Relaxed structures: P-4m2 HgCdTe2(001) [zincblende (100)] on Fm-3m MgO(100)

2 cells of HgCdTe2(001) on 5 of MgO(100), with [110] along [01-3]; the film is strained by +1.5% and +1.5% in the plane and −2.2% along its normal. The learned potential PET-MAD placed the film on the substrate, for up to three pairs of terminations. DFT then relaxed up to 6 Å on each side of the interface, with the rest of the substrate held and the rest of the film rigid, and the same atoms of each slab alone.

The interface (8 Cd, 8 Hg, 45 Mg, 45 O and 16 Te atoms), relaxed in r2SCAN+rVV10:
122
Lattice="2.9591 5.9181 0 -5.9181 2.9591 0 0 0 56" pbc="T T F"
O -1.482 1.479 6.616
Mg -2.962 2.959 6.632
Mg -0.003 2.959 6.632
O -4.441 4.438 6.616
O -1.482 4.438 6.616
O 1.477 4.438 6.616
Mg -2.962 5.918 6.632
Mg -0.003 5.918 6.632
Mg 2.956 5.918 6.632
O -1.482 7.397 6.616
Mg -1.482 1.479 8.72
O -2.962 2.958 8.739
O -0.003 2.959 8.739
Mg -4.441 4.439 8.72
Mg -1.482 4.439 8.72
Mg 1.477 4.439 8.72
O -2.962 5.918 8.739
O -0.003 5.918 8.739
O 2.956 5.918 8.739
Mg -1.482 7.397 8.72
O -1.481 1.479 10.832
Mg -2.961 2.959 10.815
Mg -0.002 2.959 10.815
O -4.44 4.438 10.832
O -1.481 4.438 10.832
O 1.478 4.438 10.832
Mg -2.961 5.918 10.815
Mg -0.002 5.918 10.815
Mg 2.957 5.918 10.815
O -1.481 7.397 10.832
O 0 0 12.915
Mg -1.48 1.48 12.915
O -2.959 2.959 12.915
O 0 2.959 12.915
Mg -4.439 4.439 12.915
Mg -1.48 4.439 12.915
Mg 1.48 4.439 12.915
O -2.959 5.918 12.915
O 0 5.918 12.915
Mg -1.48 7.398 12.915
Mg 0 0 15.007
O -1.48 1.48 15.007
Mg -2.959 2.959 15.007
Mg 0 2.959 15.007
O -4.439 4.439 15.007
O -1.48 4.439 15.007
O 1.48 4.439 15.007
Mg -2.959 5.918 15.007
Mg 0 5.918 15.007
O -1.48 7.398 15.007
O 0 0 17.099
Mg -1.48 1.48 17.099
O -2.959 2.959 17.099
O 0 2.959 17.099
Mg -4.439 4.439 17.099
Mg -1.48 4.439 17.099
Mg 1.48 4.439 17.099
O -2.959 5.918 17.099
O 0 5.918 17.099
Mg -1.48 7.398 17.099
O -1.479 1.479 19.201
Mg -5.917 2.958 19.198
Mg -2.958 2.959 19.197
Mg 0 2.961 19.198
O -4.438 4.44 19.201
O -1.479 4.44 19.202
O 1.48 4.439 19.203
Mg -2.958 5.919 19.199
Mg 0 5.918 19.199
O -1.479 7.397 19.202
Mg -1.477 1.477 21.3
O -2.958 2.959 21.291
O -0.001 2.963 21.297
Mg -4.44 4.442 21.298
Mg -1.475 4.444 21.304
Mg 1.48 4.439 21.307
O -2.955 5.918 21.306
O -0.002 5.921 21.308
Mg -1.481 7.394 21.304
O -2.957 8.875 21.296
Mg -2.956 2.962 23.343
Mg -0.003 0.002 23.38
O -1.474 1.49 23.414
Mg 0.005 2.96 23.384
O -4.441 4.429 23.406
O -1.482 4.435 23.445
O 1.482 4.439 23.418
Mg -2.963 5.918 23.409
Mg 0.006 5.919 23.416
O -1.476 7.406 23.451
Hg -3.104 2.888 26.588
Te -3.904 5.405 26.78
Te 0.68 6.299 26.776
Cd -0.133 1.414 28.399
Cd -1.611 5.851 28.446
Te -0.881 3.616 30.029
Te -2.341 8.088 30.028
Hg -3.09 2.893 31.624
Hg 1.348 4.373 31.624
Te -3.83 5.113 33.233
Te 0.608 6.592 33.233
Cd -0.131 1.414 34.828
Cd -1.611 5.853 34.828
Te -0.871 3.633 36.423
Te -2.351 8.072 36.423
Hg -3.09 2.893 38.031
Hg 1.348 4.373 38.031
Te -3.83 5.113 39.64
Te 0.608 6.592 39.64
Cd -0.131 1.414 41.235
Cd -1.611 5.853 41.235
Te -0.871 3.633 42.83
Te -2.351 8.072 42.83
Hg -3.09 2.893 44.439
Hg 1.348 4.373 44.439
Te -3.829 5.121 46.047
Te 0.614 6.587 46.051
Cd -0.125 1.412 47.647
Cd -1.61 5.854 47.644
Te -1.15 3.539 49.311
Te -2.067 8.163 49.318
Hg 1.351 4.361 49.426

The strained slab of P-4m2 HgCdTe2(001) [zincblende (100)] alone (8 Cd, 8 Hg and 16 Te atoms), relaxed in r2SCAN+rVV10:
32
Lattice="2.9591 5.9181 0 -5.9181 2.9591 0 0 0 35.84" pbc="T T F"
Hg -3.092 2.91 6.53
Te -3.925 5.408 6.639
Te 0.699 6.327 6.626
Cd -0.133 1.423 8.299
Cd -1.604 5.864 8.302
Te -0.885 3.637 9.899
Te -2.345 8.085 9.898
Hg -3.096 2.91 11.508
Hg 1.342 4.39 11.508
Te -3.836 5.13 13.117
Te 0.603 6.609 13.117
Cd -0.137 1.431 14.712
Cd -1.617 5.87 14.712
Te -0.877 3.65 16.307
Te -2.357 8.089 16.307
Hg -3.096 2.91 17.916
Hg 1.342 4.39 17.916
Te -3.836 5.13 19.525
Te 0.603 6.609 19.525
Cd -0.137 1.431 21.12
Cd -1.617 5.87 21.12
Te -0.877 3.65 22.715
Te -2.357 8.089 22.715
Hg -3.096 2.91 24.323
Hg 1.342 4.39 24.323
Te -3.835 5.138 25.932
Te 0.608 6.604 25.936
Cd -0.131 1.429 27.532
Cd -1.615 5.871 27.529
Te -1.156 3.556 29.195
Te -2.073 8.18 29.202
Hg 1.345 4.378 29.31
